Relaxed surfaces of NiTcCu2O4 (P-1)

Miller indices refer to the conventional cell with roughly a = 6.0 Å, b = 6.1 Å, c = 5.2 Å, alpha = 90.5°, beta = 107.0°, gamma = 90.0°. A slab's termination, or an adsorbate's site, needn't be the most stable one. Unless it was free, the lattice is the bulk crystal's, which may come from another functional.

A (001) slab with CO added as an adsorbate (1 C, 16 Cu, 8 Ni, 33 O and 8 Tc atoms, net moment 2 μB), relaxed in r2SCAN+U with the first 18 atoms held:
66
Lattice="6.0313 0 0 0.0695 12.2051 0 0 0 22.9831" pbc="T T F"
O 4.878 3.335 6.092
O 4.913 9.438 6.092
O 4.946 0.464 6.203
O 4.981 6.567 6.202
Cu 0.586 3.339 6.61
Ni 3.82 4.973 6.566
Cu 0.621 9.442 6.608
Ni 3.854 11.076 6.566
Cu 0.668 0.405 6.713
Cu 0.704 6.508 6.711
Tc 3.792 1.905 6.795
Tc 3.828 8.008 6.794
O 2.394 3.407 6.934
O 2.429 9.509 6.932
O 2.478 0.351 7.036
O 2.513 6.453 7.034
O 4.222 4.652 8.515
O 4.256 10.754 8.515
O 4.313 7.705 8.646
O 4.277 1.586 8.652
Tc 2.974 3.15 8.868
Cu 6.004 4.623 8.94
Tc 3.015 9.267 8.871
Ni 2.977 6.163 9.031
Cu 0.051 7.771 9.047
Cu 6.037 10.718 8.966
Ni 2.933 0.05 9.074
Cu 0.017 1.635 9.074
O 1.733 4.61 9.431
O 1.792 7.765 9.536
O 1.759 10.7 9.487
O 1.756 1.647 9.597
O 3.425 3.095 10.889
O 3.495 9.216 10.883
O 3.508 6.23 11.004
O 3.413 0.111 11.078
Cu 5.163 3.127 11.407
Ni 2.252 4.703 11.414
Cu 5.262 6.241 11.503
Tc 2.254 7.708 11.529
Cu 5.246 9.183 11.458
Ni 2.216 10.729 11.51
Cu 5.179 0.119 11.58
Tc 2.201 1.604 11.616
O 0.903 3.181 11.828
O 1.009 6.214 11.944
O 0.94 0.123 12.003
O 0.947 9.175 12.048
O 2.729 4.49 13.437
O 2.767 7.675 13.482
O 2.681 10.538 13.523
O 2.784 1.406 13.562
Tc 1.403 2.944 13.687
Cu 4.539 4.436 13.748
Cu 4.615 7.651 13.716
Cu 4.503 10.6 13.739
Cu 4.593 1.494 13.879
Ni 1.428 5.999 13.876
Ni 1.425 12.109 13.955
Tc 1.334 9.154 14.186
O 0.267 4.403 14.252
O 0.299 1.537 14.401
O 0.292 7.59 14.377
O 0.148 10.639 14.433
C 1.995 9.147 15.963
O 2.476 9.126 17.008

A (001) slab with H2O added as an adsorbate (16 Cu, 2 H, 8 Ni, 33 O and 8 Tc atoms), relaxed in r2SCAN+U with the first 18 atoms held:
67
Lattice="6.0313 0 0 0.0695 12.2051 0 0 0 22.9831" pbc="T T F"
O 4.878 3.335 6.092
O 4.913 9.438 6.092
O 4.946 0.464 6.203
O 4.981 6.567 6.202
Cu 0.586 3.339 6.61
Ni 3.82 4.973 6.566
Cu 0.621 9.442 6.608
Ni 3.854 11.076 6.566
Cu 0.668 0.405 6.713
Cu 0.704 6.508 6.711
Tc 3.792 1.905 6.795
Tc 3.828 8.008 6.794
O 2.394 3.407 6.934
O 2.429 9.509 6.932
O 2.478 0.351 7.036
O 2.513 6.453 7.034
O 4.222 4.652 8.515
O 4.256 10.754 8.515
O 4.285 1.597 8.647
O 4.323 7.703 8.646
Tc 2.976 3.155 8.865
Cu 6.006 4.631 8.943
Tc 3.01 9.257 8.869
Cu 6.039 10.728 8.948
Ni 2.98 6.172 9.048
Ni 2.944 0.063 9.05
Cu 0.024 1.642 9.072
Cu 0.059 7.749 9.082
O 1.736 4.615 9.436
O 1.767 10.714 9.446
O 1.763 1.653 9.588
O 1.799 7.76 9.6
O 3.434 3.103 10.883
O 3.472 9.208 10.888
O 3.456 0.139 11.035
O 3.498 6.252 11.028
Cu 5.175 3.116 11.398
Ni 2.256 4.696 11.418
Cu 5.214 9.211 11.41
Ni 2.278 10.784 11.431
Cu 5.218 0.123 11.532
Cu 5.261 6.241 11.517
Tc 2.222 1.603 11.602
Tc 2.258 7.713 11.621
O 0.914 3.164 11.823
O 0.943 9.237 11.876
O 0.973 0.106 11.956
O 1.015 6.212 11.954
O 2.725 4.402 13.436
O 2.781 10.525 13.436
O 2.811 1.357 13.536
O 2.863 7.439 13.535
Tc 1.41 2.852 13.674
Tc 1.51 8.969 13.744
Cu 4.533 4.347 13.759
Cu 4.669 7.497 13.842
Cu 4.595 10.481 13.758
Cu 4.621 1.42 13.863
Ni 1.415 5.878 13.893
Ni 1.465 12.007 13.897
O 0.255 4.29 14.274
O 0.308 10.432 14.32
O 0.327 1.427 14.393
O 0.363 7.497 14.387
O 1.889 9.016 15.936
H 1.343 8.233 16.126
H 1.26 9.754 16.052

A (001) slab with H2O added as an adsorbate (16 Cu, 2 H, 8 Ni, 33 O and 8 Tc atoms), relaxed in r2SCAN+U with the first 18 atoms held:
67
Lattice="6.0313 0 0 0.0695 12.2051 0 0 0 22.9831" pbc="T T F"
O 4.878 3.335 6.092
O 4.913 9.438 6.092
O 4.946 0.464 6.203
O 4.981 6.567 6.202
Cu 0.586 3.339 6.61
Ni 3.82 4.973 6.566
Cu 0.621 9.442 6.608
Ni 3.854 11.076 6.566
Cu 0.668 0.405 6.713
Cu 0.704 6.508 6.711
Tc 3.792 1.905 6.795
Tc 3.828 8.008 6.794
O 2.394 3.407 6.934
O 2.429 9.509 6.932
O 2.478 0.351 7.036
O 2.513 6.453 7.034
O 4.222 4.652 8.515
O 4.256 10.754 8.515
O 4.315 7.704 8.646
O 4.277 1.588 8.651
Tc 2.973 3.15 8.867
Cu 6.003 4.625 8.936
Tc 3.019 9.267 8.873
Ni 2.976 6.161 9.028
Cu 6.039 10.721 8.964
Ni 2.935 0.054 9.07
Cu 0.016 1.634 9.076
Cu 0.051 7.767 9.057
O 1.73 4.612 9.429
O 1.794 7.763 9.549
O 1.763 10.7 9.484
O 1.756 1.648 9.594
O 3.421 3.103 10.885
O 3.498 9.209 10.896
O 3.496 6.222 11.001
O 3.426 0.127 11.066
Cu 5.159 3.125 11.407
Ni 2.237 4.7 11.412
Cu 5.246 6.233 11.515
Tc 2.256 7.694 11.531
Cu 5.24 9.182 11.499
Ni 2.244 10.753 11.495
Cu 5.189 0.13 11.572
Tc 2.203 1.608 11.613
O 0.898 3.18 11.826
O 0.947 0.123 11.996
O 0.988 6.22 11.964
O 0.963 9.177 12.046
O 2.734 4.464 13.421
O 2.73 7.559 13.511
O 2.739 10.618 13.506
O 2.79 1.412 13.555
Tc 1.404 2.92 13.682
Cu 4.544 4.428 13.748
Cu 4.595 1.493 13.882
Ni 1.438 5.942 13.889
Cu 4.523 7.539 13.851
Cu 4.551 10.575 13.854
Ni 1.42 12.106 13.956
Tc 1.502 9.172 14.067
O 0.269 4.379 14.272
O 0.297 1.531 14.415
O 0.242 10.589 14.452
O 0.227 7.495 14.558
H 0.213 7.534 15.525
O 2.07 8.989 15.923
H 1.747 9.707 16.478

A (001) slab (16 Cu, 8 Ni, 32 O and 8 Tc atoms), relaxed in r2SCAN+U with the first 18 atoms held:
64
Lattice="6.0313 0 0 0.0695 12.2051 0 0 0 22.9831" pbc="T T F"
O 4.878 3.335 6.092
O 4.913 9.438 6.092
O 4.946 0.464 6.203
O 4.981 6.567 6.202
Cu 0.586 3.339 6.61
Ni 3.82 4.973 6.566
Cu 0.621 9.442 6.608
Ni 3.854 11.076 6.566
Cu 0.668 0.405 6.713
Cu 0.704 6.508 6.711
Tc 3.792 1.905 6.795
Tc 3.828 8.008 6.794
O 2.394 3.407 6.934
O 2.429 9.509 6.932
O 2.478 0.351 7.036
O 2.513 6.453 7.034
O 4.222 4.652 8.515
O 4.256 10.754 8.515
O 4.286 1.6 8.648
O 4.321 7.703 8.647
Tc 2.974 3.156 8.868
Cu 6.006 4.631 8.945
Tc 3.009 9.258 8.867
Cu 6.04 10.734 8.945
Ni 2.946 0.067 9.052
Cu 0.024 1.643 9.077
Ni 2.981 6.17 9.051
Cu 0.059 7.745 9.076
O 1.735 4.617 9.442
O 1.769 10.719 9.441
O 1.764 1.655 9.593
O 1.799 7.757 9.593
O 3.43 3.107 10.888
O 3.465 9.209 10.887
O 3.46 0.146 11.039
O 3.495 6.248 11.039
Cu 5.169 3.118 11.405
Ni 2.249 4.694 11.429
Cu 5.205 9.22 11.404
Ni 2.284 10.796 11.429
Cu 5.221 0.132 11.535
Cu 5.255 6.234 11.536
Tc 2.22 1.606 11.612
Tc 2.255 7.708 11.612
O 0.907 3.161 11.833
O 0.943 9.264 11.833
O 0.974 0.108 11.965
O 1.008 6.211 11.966
O 2.715 4.41 13.446
O 2.75 10.513 13.446
O 2.799 1.354 13.548
O 2.835 7.457 13.548
Tc 1.4 2.856 13.685
Tc 1.435 8.959 13.686
Cu 4.524 4.355 13.769
Cu 4.559 10.457 13.77
Cu 4.606 1.422 13.874
Ni 1.409 5.891 13.915
Cu 4.642 7.524 13.874
Ni 1.444 11.994 13.914
O 0.248 4.297 14.278
O 0.283 10.4 14.277
O 0.315 1.426 14.39
O 0.351 7.529 14.391
